Relaxed structures: Zr5TaSb2

One point defect at a time was put into Zr5TaSb2: Ta-on-Zr antisite (6-fold site); Ta vacancy; Sb-on-Ta antisite. The perfect cell has 32 atoms. Its lattice was held, and the atoms relaxed.

A neutral Ta-on-Zr antisite (6-fold site) in Zr5TaSb2 (C2/c), 32-atom cell, relaxed in r2SCAN:
32
Lattice="-5.6245 -5.6245 2.8268 -5.6245 5.6245 -2.8268 0 0 -11.3071" pbc="T T T"
Zr -8.831 0.879 -11.304
Sb -3.833 1.798 -11.261
Zr -6.506 3.203 -11.305
Ta -5.624 0 -9.894
Ta -0.002 0 -9.894
Ta -5.626 5.614 -9.895
Zr -6.506 -3.203 -8.482
Sb -3.833 -1.798 -8.526
Zr -8.831 -0.879 -8.483
Zr -2.424 0.868 -8.485
Sb -7.423 1.792 -8.526
Zr -4.753 3.198 -8.488
Zr -5.625 -0.002 -7.102
Zr -4.748 -3.224 -5.664
Zr -2.404 -0.881 -5.663
Zr -8.84 0.869 -5.659
Sb -3.808 1.81 -5.652
Zr -6.492 3.219 -5.659
Sb -7.434 -1.816 -5.65
Ta -11.244 0 -4.24
Zr -5.624 0 -4.24
Zr -6.492 -3.219 -2.822
Sb -3.808 -1.81 -2.829
Zr -8.84 -0.869 -2.822
Zr -2.404 0.881 -2.817
Sb -7.434 1.816 -2.83
Zr -4.748 3.224 -2.816
Zr -5.625 0.002 -1.379
Zr -4.753 -3.198 0.007
Sb -7.423 -1.792 0.046
Zr -2.424 -0.867 0.005
Ta -5.626 -5.614 1.415

A neutral Ta-on-Zr antisite (6-fold site) in Zr5TaSb2 (C2/c), 32-atom cell, relaxed in PBEsol:
32
Lattice="-5.5655 -5.5656 2.7856 -5.5655 5.5656 -2.7856 0 0.0003 -11.1418" pbc="T T T"
Zr -8.722 0.868 -11.139
Sb -3.784 1.788 -11.102
Zr -6.433 3.155 -11.14
Ta -5.567 5.558 -9.75
Ta -5.566 0 -9.749
Ta 0 0 -9.749
Zr -6.433 -3.155 -8.358
Sb -3.784 -1.787 -8.396
Zr -8.722 -0.867 -8.359
Zr -2.413 0.857 -8.361
Sb -7.353 1.782 -8.394
Zr -4.706 3.149 -8.361
Zr -5.565 -0.002 -6.993
Zr -4.701 -3.173 -5.579
Sb -7.364 -1.804 -5.566
Zr -2.395 -0.868 -5.58
Zr -8.732 0.857 -5.576
Sb -3.761 1.798 -5.569
Zr -6.422 3.168 -5.576
Ta -11.127 0 -4.178
Zr -5.566 0 -4.178
Zr -6.422 -3.167 -2.781
Sb -3.761 -1.798 -2.788
Zr -8.732 -0.857 -2.78
Zr -2.395 0.868 -2.777
Sb -7.364 1.804 -2.79
Zr -4.701 3.173 -2.777
Zr -5.565 0.002 -1.364
Zr -4.706 -3.148 0.005
Sb -7.353 -1.782 0.038
Zr -2.413 -0.856 0.005
Ta -5.567 -5.558 1.394

A neutral Ta vacancy in Zr5TaSb2 (C2/c), 32-atom cell, relaxed in r2SCAN:
{"group": "C2", "cell": {"a": 12.59, "b": 11.249, "c": 11.307, "beta": 116.68}, "sites": [["Sb", "4c", 0.1612, 0.338, 0.7078], ["Sb", "4c", 0.1615, 0.3384, 0.2034], ["Sb", "4c", 0.1617, 0.6615, 0.9559], ["Sb", "4c", 0.1618, 0.6619, 0.4553], ["Ta", "2b", 0, 0, 0.5], ["Ta", "4c", 0.0024, 0.9997, 0.2357], ["Zr", "2a", 0, 0.5011, 0], ["Zr", "2b", 0, 0.4998, 0.5], ["Zr", "4c", 0.0004, 0.5002, 0.7509], ["Zr", "4c", 0.0751, 0.7908, 0.6663], ["Zr", "4c", 0.0757, 0.2096, 0.4106], ["Zr", "4c", 0.0787, 0.2171, 0.916], ["Zr", "4c", 0.0794, 0.7814, 0.1636], ["Zr", "4c", 0.2089, 0.0754, 0.7339], ["Zr", "4c", 0.2098, 0.9245, 0.4776], ["Zr", "4c", 0.2168, 0.9214, 0.9873], ["Zr", "4c", 0.2203, 0.0796, 0.2359]]}

A neutral Ta vacancy in Zr5TaSb2 (C2/c), 32-atom cell, relaxed in PBEsol:
{"group": "C2", "cell": {"a": 12.448, "b": 11.131, "c": 11.142, "beta": 116.59}, "sites": [["Sb", "4c", 0.1608, 0.337, 0.7056], ["Sb", "4c", 0.1619, 0.6613, 0.9559], ["Sb", "4c", 0.1625, 0.6631, 0.4555], ["Sb", "4c", 0.1627, 0.3383, 0.2056], ["Ta", "2b", 0, 0.9996, 0.5], ["Ta", "4c", 0.0035, 0.9996, 0.2231], ["Zr", "2a", 0, 0.4998, 0], ["Zr", "2b", 0, 0.5004, 0.5], ["Zr", "4c", 0.0004, 0.5001, 0.7502], ["Zr", "4c", 0.0742, 0.7913, 0.6669], ["Zr", "4c", 0.0754, 0.2088, 0.4099], ["Zr", "4c", 0.0791, 0.2194, 0.9162], ["Zr", "4c", 0.0808, 0.779, 0.1626], ["Zr", "4c", 0.2078, 0.0749, 0.7344], ["Zr", "4c", 0.2099, 0.9257, 0.4769], ["Zr", "4c", 0.2172, 0.921, 0.9892], ["Zr", "4c", 0.2237, 0.0806, 0.2365]]}

A neutral Sb-on-Ta antisite in Zr5TaSb2 (C2/c), 32-atom cell, relaxed in r2SCAN:
32
Lattice="-5.6245 -5.6245 2.8268 -5.6245 5.6245 -2.8268 0 0 -11.3071" pbc="T T T"
Zr -6.505 3.185 -11.359
Zr -8.838 0.873 -11.296
Sb -3.809 1.826 -11.284
Ta -11.247 -0.001 -9.939
Zr -5.624 0.003 -9.874
Zr -6.494 -3.217 -8.469
Sb -3.803 -1.815 -8.456
Zr -8.805 -0.878 -8.531
Zr -2.445 0.879 -8.513
Sb -7.458 1.831 -8.48
Zr -4.751 3.172 -8.453
Sb -11.247 0 -7.067
Zr -5.646 0 -7.067
Zr -4.751 -3.172 -5.681
Sb -7.458 -1.831 -5.654
Sb -3.803 1.815 -5.678
Zr -6.494 3.217 -5.665
Zr -2.445 -0.879 -5.621
Zr -8.805 0.878 -5.602
Zr -5.624 -0.003 -4.26
Ta -11.247 0.001 -4.195
Sb -3.809 -1.826 -2.85
Zr -6.505 -3.185 -2.774
Zr -8.838 -0.873 -2.837
Zr -2.403 0.864 -2.83
Sb -7.433 1.811 -2.827
Zr -4.75 3.225 -2.821
Ta -11.246 0 -1.413
Zr -5.61 0 -1.413
Zr -4.75 -3.225 -0.005
Sb -7.433 -1.811 0
Zr -2.403 -0.864 0.003

A neutral Sb-on-Ta antisite in Zr5TaSb2 (C2/c), 32-atom cell, relaxed in PBEsol:
32
Lattice="-5.5655 -5.5656 2.7856 -5.5655 5.5656 -2.7856 0 0.0003 -11.1418" pbc="T T T"
Zr -6.434 3.144 -11.188
Zr -8.727 0.868 -11.135
Sb -3.761 1.815 -11.117
Ta -11.128 -0.001 -9.795
Zr -5.565 0.008 -9.733
Zr -6.427 -3.163 -8.351
Zr -8.707 -0.864 -8.401
Zr -2.428 0.87 -8.386
Sb -7.385 1.818 -8.356
Sb -3.757 -1.798 -8.331
Zr -4.702 3.134 -8.329
Zr -5.588 0 -6.964
Sb -0.001 0 -6.964
Zr -4.702 -3.134 -5.598
Sb -7.385 -1.818 -5.571
Sb -3.757 1.799 -5.597
Zr -6.427 3.163 -5.576
Zr -2.428 -0.87 -5.541
Zr -8.707 0.865 -5.526
Zr -5.565 -0.008 -4.195
Ta -11.128 0.002 -4.132
Sb -3.761 -1.814 -2.811
Zr -8.727 -0.868 -2.793
Zr -2.399 0.859 -2.786
Sb -7.361 1.797 -2.784
Zr -4.699 3.17 -2.783
Zr -6.434 -3.143 -2.739
Ta -11.13 0 -1.393
Zr -5.546 0 -1.393
Zr -4.699 -3.17 -0.002
Sb -7.361 -1.797 -0.001
Zr -2.399 -0.859 0.001
